Relaxed point defects in GeCdIn3N5 (P2221)

Each is one defect in a periodic cell, named by the atoms that it adds and removes. Nearby atoms may have rearranged, and its site needn't be the most stable one. Unless it was free, the lattice is the bulk crystal's, which may come from another functional.

One interstitial Ge atom (Cd16Ge17In48N80, charge +4), loosely relaxed in r2SCAN:
161
Lattice="0 0 -10.0191 9.8333 0 -5.0096 0 -23.648 0" pbc="T T T"
Ge 9.823 -22.605 -13.784
In 9.788 -18.22 -13.789
In 7.431 -15.624 -13.776
In 9.783 -13.016 -13.765
In 7.369 -10.518 -13.767
In 9.823 -8.038 -13.774
N 6.179 -21.539 -12.863
N 8.411 -19.368 -12.646
N 6.148 -16.897 -12.567
N 8.571 -14.336 -12.492
N 6.125 -11.816 -12.484
N 8.595 -9.307 -12.51
N 6.115 -6.782 -12.529
N 8.943 -0.009 -12.524
N 8.431 -4.3 -12.407
N 6.178 -2.129 -12.203
In 4.907 -15.568 -11.562
Cd 2.458 -22.67 -11.268
Cd 7.383 -22.664 -11.274
Cd 4.922 -20.597 -11.302
In 7.389 -18.114 -11.278
In 7.388 -13.018 -11.284
In 4.909 -10.466 -11.286
In 7.381 -7.984 -11.273
In 4.918 -5.484 -11.27
Ge 2.461 -3.233 -11.27
Ge 7.377 -3.234 -11.27
Ge 4.919 -1.101 -11.267
N 3.657 -2.127 -10.333
N 8.574 -2.126 -10.338
N 8.71 -16.917 -10.05
N 3.652 -11.759 -10.053
N 1.405 -4.302 -10.137
N 6.324 -4.304 -10.135
N 5.804 -23.644 -10.026
N 1.187 -14.281 -10.025
N 8.592 -11.835 -10.009
N 1.229 -9.279 -10.034
N 6.161 -9.289 -10.026
N 3.722 -6.784 -10.014
N 8.644 -6.787 -10.012
N 0.885 -0.01 -10.023
N 6.366 -19.4 -9.943
N 1.429 -19.322 -9.885
N 3.85 -16.726 -9.885
N 6.009 -14.512 -9.86
N 3.667 -21.513 -9.698
N 8.6 -21.537 -9.7
Ge 4.918 -22.595 -8.768
Ge 2.433 -20.479 -8.762
Ge 7.403 -20.479 -8.772
In 4.918 -18.493 -8.767
In 2.149 -15.635 -8.769
Ge 4.918 -15.633 -8.766
In 7.688 -15.632 -8.766
In 4.916 -12.787 -8.768
In 2.428 -10.485 -8.764
In 7.404 -10.485 -8.772
In 4.916 -8.034 -8.768
In 2.455 -5.556 -8.768
In 7.378 -5.558 -8.767
Cd 0.002 -3.169 -8.768
Cd 4.918 -3.176 -8.767
Cd 2.46 -1.066 -8.765
Cd 7.376 -1.066 -8.77
N 1.235 -21.538 -7.835
N 6.169 -21.513 -7.837
N 3.827 -14.512 -7.673
N 3.47 -19.401 -7.591
N 8.406 -19.322 -7.649
N 5.986 -16.727 -7.648
N 4.031 -23.643 -7.509
N 1.126 -16.917 -7.484
N 8.648 -14.28 -7.508
N 1.242 -11.835 -7.525
N 6.179 -11.759 -7.484
N 3.671 -9.289 -7.51
N 8.604 -9.28 -7.502
N 1.189 -6.787 -7.524
N 6.111 -6.786 -7.521
N 8.951 -0.01 -7.512
N 3.51 -4.303 -7.401
N 8.429 -4.302 -7.4
N 1.262 -2.126 -7.199
N 6.177 -2.127 -7.202
Cd 2.453 -22.664 -6.26
Cd 7.378 -22.67 -6.267
Cd 0.001 -20.543 -6.262
In 2.445 -18.115 -6.256
In 0 -15.569 -6.263
In 2.445 -13.02 -6.251
In 7.389 -13.025 -6.262
In 0 -10.525 -6.263
In 2.451 -7.983 -6.262
In 7.38 -7.981 -6.259
In 0 -5.484 -6.263
In 4.915 -5.484 -6.265
Ge 2.458 -3.233 -6.265
Ge 7.373 -3.234 -6.266
Ge 0.001 -1.099 -6.263
Ge 4.916 -1.101 -6.267
Cd 4.916 -20.597 -6.232
In 7.401 -18.132 -6.247
In 4.923 -10.466 -6.25
In 4.926 -15.568 -5.971
N 3.658 -2.129 -5.332
N 8.572 -2.131 -5.33
N 8.633 -16.854 -5.05
N 3.708 -11.816 -5.051
N 1.403 -4.299 -5.129
N 6.318 -4.301 -5.129
N 3.687 -16.899 -4.968
N 1.262 -14.337 -5.042
N 8.595 -11.792 -5.008
N 1.238 -9.307 -5.025
N 6.165 -9.281 -4.999
N 3.717 -6.781 -5.006
N 8.639 -6.778 -4.999
N 0.892 -0.009 -5.011
N 5.803 -0.009 -5.019
N 1.424 -19.369 -4.888
N 6.316 -19.355 -4.916
N 6.211 -14.289 -4.947
N 3.657 -21.54 -4.672
N 8.585 -21.52 -4.708
Ge 0.012 -22.605 -3.752
Ge 4.918 -22.613 -3.758
Ge 7.376 -20.461 -3.769
In 4.918 -18.235 -3.758
In 2.403 -15.627 -3.76
In 0.051 -13.016 -3.77
In 4.916 -12.999 -3.758
In 2.464 -10.519 -3.768
In 0.01 -8.038 -3.76
In 4.916 -8.02 -3.759
In 2.458 -5.546 -3.759
In 7.374 -5.548 -3.757
Cd -0.001 -3.169 -3.758
Cd 4.918 -3.168 -3.758
Cd 2.463 -1.075 -3.757
Cd 7.373 -1.076 -3.759
Ge 2.461 -20.46 -3.747
In 0.047 -18.221 -3.745
N 1.251 -21.52 -2.808
N 3.521 -19.355 -2.599
N 3.622 -14.291 -2.569
N 1.202 -16.856 -2.465
N 1.239 -11.792 -2.507
N 3.667 -9.28 -2.517
N 1.194 -6.777 -2.518
N 4.032 -0.009 -2.496
N 3.516 -4.3 -2.388
N 1.263 -2.13 -2.187
Cd 0.001 -20.539 -1.253
In 2.435 -18.133 -1.269
In 0.001 -15.56 -1.253
In 2.444 -13.028 -1.253
In 0 -10.511 -1.253
In 2.452 -7.979 -1.257
In 0 -5.483 -1.253
Ge 0.001 -1.104 -1.253

One interstitial Ge atom (Cd16Ge17In48N80, charge +2), loosely relaxed in r2SCAN:
161
Lattice="0 0 -10.0191 9.8333 0 -5.0096 0 -23.648 0" pbc="T T T"
Ge 9.822 -22.604 -13.784
In 9.785 -18.214 -13.796
In 7.43 -15.623 -13.775
In 9.783 -13.02 -13.759
In 7.37 -10.523 -13.764
In 9.824 -8.042 -13.774
N 6.179 -21.548 -12.866
N 8.413 -19.381 -12.65
N 6.147 -16.905 -12.565
N 8.574 -14.338 -12.494
N 6.129 -11.809 -12.483
N 8.596 -9.297 -12.51
N 6.113 -6.775 -12.53
N 8.943 -0.014 -12.525
N 8.43 -4.296 -12.408
N 6.177 -2.13 -12.203
In 4.913 -15.561 -11.564
Cd 7.382 -22.65 -11.277
Cd 4.919 -20.584 -11.302
In 7.395 -18.115 -11.281
In 7.381 -13.035 -11.274
In 4.911 -10.471 -11.285
In 7.383 -7.988 -11.274
In 4.918 -5.486 -11.27
Ge 2.46 -3.231 -11.27
Ge 7.377 -3.233 -11.271
Ge 4.918 -1.101 -11.269
N 3.656 -2.126 -10.333
N 8.573 -2.126 -10.338
N 1.405 -4.297 -10.136
N 6.324 -4.299 -10.135
N 8.712 -16.926 -10.049
N 1.187 -14.279 -10.025
N 3.657 -11.754 -10.048
N 8.592 -11.825 -10.012
N 1.232 -9.273 -10.032
N 6.163 -9.28 -10.025
N 3.723 -6.777 -10.013
N 8.645 -6.78 -10.01
N 0.884 -0.016 -10.022
N 5.804 -0.002 -10.027
N 6.368 -19.418 -9.95
N 1.433 -19.334 -9.889
N 3.861 -16.739 -9.879
N 6.019 -14.501 -9.87
N 3.663 -21.53 -9.7
N 8.598 -21.549 -9.702
Ge 4.918 -22.597 -8.769
Ge 2.433 -20.483 -8.765
Ge 7.402 -20.483 -8.771
In 4.918 -18.504 -8.766
In 2.143 -15.631 -8.765
Ge 4.92 -15.62 -8.763
In 7.696 -15.621 -8.774
In 4.918 -12.798 -8.767
In 2.428 -10.491 -8.761
In 7.406 -10.49 -8.773
In 4.917 -8.039 -8.769
In 2.455 -5.558 -8.768
In 7.379 -5.559 -8.767
Cd 0.001 -3.169 -8.768
Cd 4.917 -3.175 -8.768
Cd 9.832 -3.169 -8.768
Cd 2.459 -1.058 -8.765
Cd 7.375 -1.06 -8.771
N 1.237 -21.549 -7.835
N 6.172 -21.53 -7.837
N 5.977 -16.741 -7.652
N 3.817 -14.502 -7.661
N 3.467 -19.419 -7.586
N 8.401 -19.335 -7.646
N 1.122 -16.926 -7.483
N 8.65 -14.274 -7.508
N 1.243 -11.828 -7.522
N 6.177 -11.753 -7.485
N 3.673 -9.281 -7.509
N 8.602 -9.272 -7.5
N 1.19 -6.78 -7.524
N 6.109 -6.776 -7.522
N 4.03 -0.002 -7.51
N 8.95 -0.016 -7.514
N 3.51 -4.299 -7.402
N 8.428 -4.296 -7.4
N 1.261 -2.126 -7.199
N 6.177 -2.126 -7.203
Cd 2.453 -22.65 -6.26
Cd 7.379 -22.659 -6.266
Cd 0.001 -20.525 -6.263
In 2.441 -18.115 -6.255
In 7.384 -18.114 -6.261
In 0 -15.569 -6.263
In 2.456 -13.039 -6.261
In 7.391 -13.026 -6.261
In 0.002 -10.532 -6.263
In 2.452 -7.989 -6.261
In 7.379 -7.985 -6.259
In 0 -5.486 -6.263
In 4.915 -5.485 -6.264
In 9.832 -5.485 -6.263
Ge 2.457 -3.232 -6.265
Ge 7.372 -3.232 -6.266
Ge 0.001 -1.098 -6.263
Ge 4.915 -1.1 -6.267
Cd 4.918 -20.584 -6.233
In 4.922 -10.472 -6.246
In 4.921 -15.562 -5.967
N 3.657 -2.129 -5.332
N 8.571 -2.13 -5.33
N 8.629 -16.859 -5.054
N 1.404 -4.295 -5.128
N 6.319 -4.296 -5.128
N 3.689 -16.907 -4.97
N 1.261 -14.34 -5.04
N 3.705 -11.81 -5.048
N 8.597 -11.784 -5.007
N 1.237 -9.296 -5.024
N 6.166 -9.272 -4.998
N 3.718 -6.774 -5.005
N 8.64 -6.772 -4.998
N 0.892 -0.014 -5.012
N 5.803 -0.015 -5.019
N 1.422 -19.381 -4.886
N 6.318 -19.365 -4.92
N 6.21 -14.287 -4.947
N 3.655 -21.548 -4.671
N 8.586 -21.53 -4.711
Ge 0.011 -22.605 -3.752
Ge 4.917 -22.612 -3.759
Ge 7.376 -20.461 -3.775
In 4.918 -18.234 -3.757
In 2.406 -15.626 -3.76
In 0.054 -13.018 -3.777
In 4.918 -13 -3.757
In 2.462 -10.524 -3.771
In 0.01 -8.042 -3.758
In 4.915 -8.027 -3.758
In 7.374 -5.551 -3.758
In 2.458 -5.548 -3.758
Cd 4.917 -3.167 -3.758
Cd 2.461 -1.068 -3.758
Cd 7.372 -1.069 -3.759
Ge 2.458 -20.461 -3.743
In 0.049 -18.215 -3.737
N 1.249 -21.531 -2.806
N 3.516 -19.366 -2.596
N 3.623 -14.288 -2.567
N 1.206 -16.86 -2.463
N 1.238 -11.785 -2.508
N 3.667 -9.275 -2.516
N 1.194 -6.77 -2.516
N 4.031 -0.015 -2.498
N 3.515 -4.295 -2.388
N 1.263 -2.13 -2.188
Cd 2.455 -22.66 -1.25
Cd 0 -20.513 -1.254
In 2.451 -18.116 -1.255
In 0.001 -15.559 -1.253
In 2.443 -13.027 -1.252
In 0.002 -10.516 -1.253
In 2.453 -7.985 -1.257
Ge 0 -1.103 -1.254

One interstitial Ge atom (Cd16Ge17In48N80, charge +3, atomic moments summing to 0.7 μB), loosely relaxed in r2SCAN:
161
Lattice="0 0 -10.0191 9.8333 0 -5.0096 0 -23.648 0" pbc="T T T"
Ge 9.823 -22.605 -13.784
In 9.786 -18.218 -13.794
In 7.43 -15.623 -13.775
In 9.781 -13.017 -13.761
In 7.369 -10.521 -13.765
In 9.824 -8.04 -13.774
N 6.179 -21.543 -12.865
N 8.413 -19.375 -12.65
N 6.147 -16.901 -12.565
N 8.573 -14.338 -12.494
N 6.127 -11.813 -12.483
N 8.595 -9.302 -12.511
N 6.114 -6.779 -12.53
N 8.943 -0.011 -12.524
N 8.431 -4.297 -12.408
N 6.177 -2.129 -12.204
In 4.914 -15.56 -11.565
Cd 7.382 -22.657 -11.276
Cd 4.92 -20.592 -11.302
In 7.395 -18.118 -11.281
In 7.385 -13.028 -11.278
In 4.911 -10.468 -11.285
In 7.382 -7.986 -11.274
In 4.918 -5.484 -11.27
Ge 2.46 -3.232 -11.27
Ge 7.377 -3.233 -11.271
Ge 4.918 -1.101 -11.269
N 3.657 -2.127 -10.333
N 8.574 -2.126 -10.338
N 1.405 -4.299 -10.137
N 6.324 -4.302 -10.135
N 8.71 -16.921 -10.048
N 1.186 -14.28 -10.025
N 3.657 -11.757 -10.049
N 8.592 -11.829 -10.012
N 1.231 -9.277 -10.033
N 6.162 -9.284 -10.026
N 3.722 -6.781 -10.014
N 8.645 -6.784 -10.011
N 0.884 -0.013 -10.023
N 5.804 0 -10.027
N 6.368 -19.411 -9.948
N 1.433 -19.328 -9.887
N 3.86 -16.731 -9.878
N 6.018 -14.501 -9.868
N 3.664 -21.524 -9.7
N 8.599 -21.543 -9.701
Ge 4.918 -22.598 -8.768
Ge 2.434 -20.483 -8.765
Ge 7.402 -20.482 -8.771
In 4.918 -18.51 -8.767
In 2.142 -15.63 -8.765
Ge 4.92 -15.617 -8.765
In 7.695 -15.623 -8.771
In 4.918 -12.793 -8.767
In 2.427 -10.488 -8.762
In 7.405 -10.487 -8.773
In 4.916 -8.036 -8.769
In 2.454 -5.557 -8.768
In 7.378 -5.558 -8.767
Cd 0.002 -3.169 -8.768
Cd 4.917 -3.176 -8.768
Cd 2.459 -1.062 -8.765
Cd 7.376 -1.064 -8.771
N 1.237 -21.543 -7.834
N 6.172 -21.524 -7.837
N 5.98 -16.733 -7.656
N 3.818 -14.502 -7.666
N 3.468 -19.412 -7.587
N 8.403 -19.328 -7.648
N 1.122 -16.92 -7.484
N 8.65 -14.276 -7.509
N 1.242 -11.832 -7.523
N 6.177 -11.756 -7.485
N 3.672 -9.286 -7.51
N 8.601 -9.278 -7.5
N 1.19 -6.784 -7.523
N 6.11 -6.782 -7.521
N 4.03 0.001 -7.509
N 8.95 -0.013 -7.513
N 3.51 -4.301 -7.401
N 8.429 -4.299 -7.4
N 1.261 -2.126 -7.199
N 6.177 -2.127 -7.203
Cd 2.453 -22.658 -6.26
Cd 7.379 -22.666 -6.266
Cd 0.001 -20.534 -6.263
In 2.44 -18.117 -6.255
In 7.391 -18.124 -6.256
In -0.001 -15.568 -6.262
In 2.449 -13.028 -6.254
In 7.389 -13.025 -6.262
In 0.001 -10.528 -6.264
In 2.452 -7.987 -6.262
In 7.379 -7.982 -6.258
In 0 -5.485 -6.264
In 4.915 -5.485 -6.264
Ge 2.457 -3.232 -6.265
Ge 7.373 -3.233 -6.266
Ge 0.001 -1.098 -6.263
Ge 4.916 -1.101 -6.267
Cd 4.918 -20.593 -6.234
In 4.921 -10.469 -6.247
In 4.92 -15.56 -5.969
N 3.657 -2.129 -5.332
N 8.571 -2.13 -5.33
N 8.63 -16.856 -5.052
N 1.403 -4.297 -5.128
N 6.319 -4.298 -5.128
N 3.69 -16.903 -4.97
N 1.261 -14.339 -5.04
N 3.706 -11.814 -5.048
N 8.595 -11.788 -5.008
N 1.236 -9.302 -5.024
N 6.166 -9.278 -4.999
N 3.717 -6.778 -5.005
N 8.64 -6.775 -4.998
N 0.892 -0.011 -5.011
N 5.804 -0.013 -5.019
N 1.423 -19.375 -4.885
N 6.317 -19.36 -4.919
N 6.209 -14.289 -4.948
N 3.656 -21.544 -4.671
N 8.587 -21.525 -4.71
Ge 0.011 -22.605 -3.752
Ge 4.918 -22.613 -3.758
Ge 7.376 -20.461 -3.773
In 4.919 -18.237 -3.757
In 2.405 -15.626 -3.761
In 0.053 -13.015 -3.776
In 4.917 -12.999 -3.756
In 2.461 -10.521 -3.77
In 0.008 -8.041 -3.758
In 4.916 -8.024 -3.759
In 2.459 -5.546 -3.758
In 7.375 -5.549 -3.757
Cd -0.001 -3.169 -3.758
Cd 4.917 -3.168 -3.758
Cd 2.462 -1.072 -3.758
Cd 7.373 -1.073 -3.759
Ge 2.46 -20.461 -3.744
In 0.05 -18.219 -3.739
N 1.249 -21.525 -2.807
N 3.518 -19.36 -2.598
N 3.623 -14.289 -2.567
N 1.206 -16.857 -2.463
N 1.238 -11.79 -2.507
N 3.667 -9.279 -2.517
N 1.194 -6.775 -2.517
N 4.031 -0.012 -2.497
N 3.516 -4.297 -2.388
N 1.263 -2.13 -2.188
Cd 2.456 -22.665 -1.25
Cd 0.001 -20.524 -1.253
In 2.445 -18.124 -1.26
In 0.001 -15.56 -1.254
In 2.443 -13.025 -1.252
In 0.001 -10.513 -1.253
In 2.453 -7.983 -1.257
In -0.001 -5.484 -1.254
Ge 0.001 -1.103 -1.254

One interstitial In atom (Cd16Ge16In49N80, charge +3), loosely relaxed in r2SCAN:
161
Lattice="0 0 -10.0191 9.8333 0 -5.0096 0 -23.648 0" pbc="T T T"
In 9.818 -18.072 -13.765
In 9.831 -8.11 -13.789
In 7.376 -5.672 -13.773
N 6.134 -21.433 -12.892
N 8.415 -19.302 -12.61
N 8.983 -23.626 -12.541
N 6.11 -16.826 -12.514
N 8.592 -14.325 -12.533
N 6.138 -11.819 -12.526
N 8.59 -9.311 -12.523
N 6.103 -6.806 -12.5
N 8.453 -4.354 -12.468
N 6.174 -2.114 -12.244
Cd 7.389 -22.496 -11.493
Ge 7.393 -3.266 -11.42
Cd 4.896 -20.396 -11.286
Cd 9.818 -20.43 -11.273
In 7.359 -18.017 -11.252
In 4.915 -15.532 -11.274
In 9.832 -15.537 -11.269
In 7.376 -13.063 -11.276
In 4.914 -10.573 -11.27
In 7.375 -8.071 -11.266
In 2.46 -8.047 -11.271
In 4.917 -5.521 -11.258
Ge 2.462 -3.239 -11.268
Ge 4.919 -1.082 -11.301
N 3.653 -2.094 -10.356
N 8.615 -2.148 -10.448
N 5.737 -23.527 -10.079
N 1.41 -4.303 -10.139
N 6.376 -4.248 -10.121
N 0.874 -23.618 -10.032
N 3.728 -16.825 -10.028
N 8.632 -16.825 -10.023
N 1.244 -14.326 -10.013
N 6.156 -14.317 -10.016
N 3.692 -11.82 -10.019
N 8.609 -11.817 -10.024
N 1.247 -9.312 -10.032
N 6.156 -9.318 -10.02
N 3.729 -6.793 -10.007
N 8.651 -6.816 -10.014
N 1.392 -19.272 -9.892
N 6.315 -19.343 -9.892
N 3.596 -21.436 -9.729
N 8.523 -21.648 -9.65
In 7.368 -23.521 -8.774
Ge 0.026 -22.516 -8.77
Ge 4.757 -22.491 -8.785
Ge 7.373 -20.378 -8.769
Ge 2.423 -20.334 -8.76
In 4.91 -18.086 -8.765
In 2.457 -15.589 -8.765
In 7.373 -15.572 -8.769
In 0.002 -13.075 -8.768
In 4.914 -13.072 -8.765
In 2.458 -10.582 -8.769
In 7.375 -10.586 -8.766
In 4.906 -8.111 -8.77
In 7.375 -5.678 -8.767
In 2.43 -5.63 -8.771
Cd 0.035 -3.196 -8.757
Cd 4.709 -3.224 -8.773
Cd 2.417 -1.029 -8.782
Cd 7.424 -2.542 -8.744
N 6.223 -21.645 -7.886
N 1.261 -21.48 -7.824
N 3.528 -19.33 -7.622
N 8.429 -19.342 -7.646
N 3.992 -23.639 -7.534
N 9.004 -23.545 -7.468
N 1.194 -16.827 -7.498
N 6.112 -16.825 -7.517
N 3.672 -14.323 -7.523
N 8.591 -14.317 -7.522
N 1.223 -11.818 -7.516
N 6.139 -11.818 -7.511
N 3.672 -9.316 -7.507
N 8.595 -9.316 -7.514
N 1.183 -6.824 -7.525
N 6.102 -6.817 -7.52
N 3.485 -4.354 -7.382
N 8.377 -4.255 -7.405
N 1.272 -2.122 -7.195
N 6.135 -2.156 -7.096
Cd 2.458 -22.54 -6.267
Cd 4.928 -20.431 -6.265
In 2.455 -18.034 -6.264
In 7.386 -18.015 -6.286
In 4.914 -15.537 -6.268
In 9.832 -15.532 -6.263
In 2.458 -13.062 -6.263
In 7.373 -13.064 -6.26
In 0.001 -10.569 -6.265
In 4.916 -10.568 -6.259
In 2.459 -8.059 -6.262
In 7.377 -8.07 -6.266
In 0.005 -5.556 -6.269
In 4.912 -5.556 -6.259
Ge 2.465 -3.242 -6.269
Ge 0.047 -1.041 -6.278
Ge 4.874 -1.04 -6.251
Ge 9.826 -1.087 -6.234
Ge 7.351 -3.274 -6.102
Cd 7.366 -22.504 -6.05
N 3.65 -2.121 -5.334
N 8.573 -2.117 -5.286
N 1.45 -4.364 -5.157
N 6.291 -4.359 -5.058
N 0.927 -23.639 -4.997
N 5.769 -23.626 -4.998
N 3.717 -16.828 -5.029
N 8.634 -16.824 -5.024
N 1.241 -14.322 -5.005
N 6.154 -14.325 -5.005
N 3.693 -11.817 -5.009
N 8.613 -11.819 -5.01
N 1.245 -9.316 -5.016
N 6.163 -9.312 -5.01
N 3.739 -6.827 -4.999
N 8.649 -6.805 -5.03
N 1.383 -19.331 -4.905
N 6.33 -19.301 -4.93
N 3.65 -21.482 -4.705
N 8.612 -21.433 -4.65
Ge 4.887 -22.517 -3.761
Ge 2.487 -20.338 -3.768
Ge 7.372 -20.321 -3.761
In 0.001 -18.085 -3.764
In 4.926 -18.074 -3.774
In 2.456 -15.588 -3.763
In 7.372 -15.583 -3.759
In 0.001 -13.072 -3.761
In 4.914 -13.075 -3.758
In 2.459 -10.582 -3.755
In 7.376 -10.586 -3.757
In 0.013 -8.11 -3.753
In 2.497 -5.636 -3.751
Cd 4.879 -3.192 -3.763
Cd 7.374 -1.009 -3.756
Ge 0.154 -22.498 -3.744
In 4.923 -8.113 -3.742
Cd 0.262 -3.242 -3.75
Cd 2.5 -1.024 -3.749
N 1.312 -21.44 -2.799
N 3.517 -19.275 -2.636
N 4.037 -23.619 -2.498
N 1.184 -16.825 -2.501
N 3.67 -14.326 -2.515
N 1.225 -11.821 -2.506
N 3.671 -9.313 -2.492
N 1.19 -6.791 -2.516
N 3.509 -4.305 -2.381
N 1.27 -2.093 -2.162
Cd 2.457 -22.589 -1.255
In 2.456 -18.01 -1.255
In 2.458 -13.066 -1.253
In 0.004 -10.573 -1.255
In 0.005 -5.521 -1.259
Cd 0.017 -20.392 -1.243

One interstitial In atom (Cd16Ge16In49N80, charge +1), loosely relaxed in r2SCAN:
161
Lattice="0 0 -10.0191 9.8333 0 -5.0096 0 -23.648 0" pbc="T T T"
Ge 9.823 -22.611 -13.782
In 9.799 -18.223 -13.788
In 7.45 -15.619 -13.778
In 9.799 -13.009 -13.768
In 7.373 -10.514 -13.771
In 9.825 -8.039 -13.773
N 6.177 -21.564 -12.857
N 8.414 -19.395 -12.644
N 6.159 -16.908 -12.586
N 8.601 -14.322 -12.514
N 6.141 -11.783 -12.501
N 8.592 -9.277 -12.51
N 6.11 -6.767 -12.529
N 8.944 -0.027 -12.525
N 8.429 -4.296 -12.408
N 6.177 -2.133 -12.203
In 4.92 -15.56 -11.58
Cd 2.458 -22.657 -11.27
Cd 7.381 -22.653 -11.275
Cd 4.915 -20.57 -11.301
In 7.389 -18.114 -11.285
In 9.832 -15.559 -11.271
In 7.392 -13.025 -11.284
In 4.917 -10.474 -11.29
In 7.378 -7.985 -11.271
In 4.916 -5.486 -11.268
Ge 2.46 -3.233 -11.27
Ge 7.376 -3.235 -11.27
Ge 4.917 -1.103 -11.269
N 3.656 -2.131 -10.333
N 8.573 -2.132 -10.337
N 8.71 -16.93 -10.06
N 3.652 -11.736 -10.055
N 1.406 -4.297 -10.135
N 6.323 -4.299 -10.133
N 3.753 -16.86 -10.027
N 6.145 -14.363 -10.008
N 1.185 -14.272 -10.039
N 8.605 -11.797 -10.017
N 1.23 -9.262 -10.031
N 6.163 -9.273 -10.024
N 3.723 -6.773 -10.009
N 8.645 -6.773 -10.009
N 0.885 -0.023 -10.023
N 5.804 -0.014 -10.024
N 1.414 -19.369 -9.897
N 6.373 -19.431 -9.95
N 8.597 -21.566 -9.705
N 3.662 -21.541 -9.7
Ge 4.918 -22.6 -8.769
Ge 2.43 -20.487 -8.769
Ge 7.407 -20.488 -8.769
In 4.918 -18.489 -8.771
In 2.132 -15.624 -8.763
In 4.915 -15.596 -8.768
In 7.696 -15.624 -8.769
In 4.918 -12.788 -8.768
In 2.426 -10.493 -8.759
In 7.407 -10.492 -8.773
In 4.916 -8.042 -8.767
In 2.455 -5.558 -8.766
In 7.377 -5.559 -8.767
Cd 0 -3.169 -8.768
Cd 4.917 -3.173 -8.767
Cd 2.459 -1.058 -8.766
Cd 7.376 -1.06 -8.77
N 1.24 -21.565 -7.833
N 6.175 -21.542 -7.838
N 3.464 -19.43 -7.589
N 8.423 -19.369 -7.64
N 1.12 -16.93 -7.473
N 6.091 -16.856 -7.514
N 3.69 -14.364 -7.522
N 8.649 -14.271 -7.495
N 1.229 -11.798 -7.515
N 6.18 -11.734 -7.478
N 3.671 -9.273 -7.508
N 8.602 -9.262 -7.5
N 1.19 -6.773 -7.522
N 6.108 -6.772 -7.523
N 4.032 -0.013 -7.514
N 8.95 -0.024 -7.514
N 3.511 -4.299 -7.401
N 8.428 -4.297 -7.4
N 1.262 -2.133 -7.2
N 6.178 -2.131 -7.202
Cd 2.454 -22.654 -6.262
Cd 7.376 -22.658 -6.267
Cd 0.001 -20.528 -6.264
In 2.449 -18.112 -6.253
In 7.398 -18.128 -6.251
In 7.385 -13.027 -6.256
In 0.001 -10.515 -6.261
In 2.455 -7.987 -6.26
In 7.378 -7.983 -6.26
In -0.001 -5.486 -6.262
In 4.917 -5.485 -6.264
In 9.832 -5.483 -6.262
Ge 2.458 -3.234 -6.265
Ge 7.374 -3.233 -6.265
Ge 0.002 -1.104 -6.264
Ge 4.916 -1.103 -6.268
Cd 4.922 -20.57 -6.238
In 2.443 -13.025 -6.249
In 4.914 -10.475 -6.241
In 4.918 -15.561 -5.957
N 3.657 -2.133 -5.331
N 8.572 -2.134 -5.329
N 1.404 -4.295 -5.127
N 6.32 -4.295 -5.127
N 3.679 -16.908 -4.951
N 8.654 -16.875 -5.036
N 1.233 -14.323 -5.02
N 3.693 -11.784 -5.029
N 8.598 -11.772 -5.01
N 1.24 -9.278 -5.02
N 6.164 -9.259 -5.004
N 3.72 -6.766 -5.004
N 8.64 -6.765 -4.999
N 0.892 -0.028 -5.012
N 5.804 -0.026 -5.017
N 1.423 -19.394 -4.895
N 6.326 -19.386 -4.908
N 6.214 -14.281 -4.931
N 3.658 -21.564 -4.682
N 8.578 -21.552 -4.702
Ge 0.013 -22.612 -3.755
Ge 4.918 -22.617 -3.759
Ge 2.462 -20.472 -3.754
Ge 7.374 -20.472 -3.765
In 4.918 -18.235 -3.758
In 2.386 -15.622 -3.759
In 0.035 -13.011 -3.766
In 4.918 -12.989 -3.756
In 2.46 -10.515 -3.761
In 0.009 -8.039 -3.756
In 4.915 -8.026 -3.757
In 7.373 -5.552 -3.757
In 2.459 -5.549 -3.757
Cd -0.001 -3.169 -3.758
Cd 4.917 -3.167 -3.758
Cd 2.462 -1.067 -3.758
Cd 7.373 -1.068 -3.759
In 0.037 -18.223 -3.75
N 1.258 -21.552 -2.817
N 3.508 -19.385 -2.61
N 3.621 -14.282 -2.585
N 1.181 -16.875 -2.482
N 1.235 -11.775 -2.504
N 3.669 -9.26 -2.509
N 1.194 -6.764 -2.514
N 4.031 -0.025 -2.5
N 3.515 -4.294 -2.388
N 1.262 -2.134 -2.188
Cd 0.001 -20.535 -1.255
In 2.437 -18.127 -1.267
In 0.001 -15.571 -1.255
In 2.45 -13.029 -1.26
In 0.001 -10.512 -1.252
In 2.454 -7.984 -1.253
Ge 0.001 -1.106 -1.254
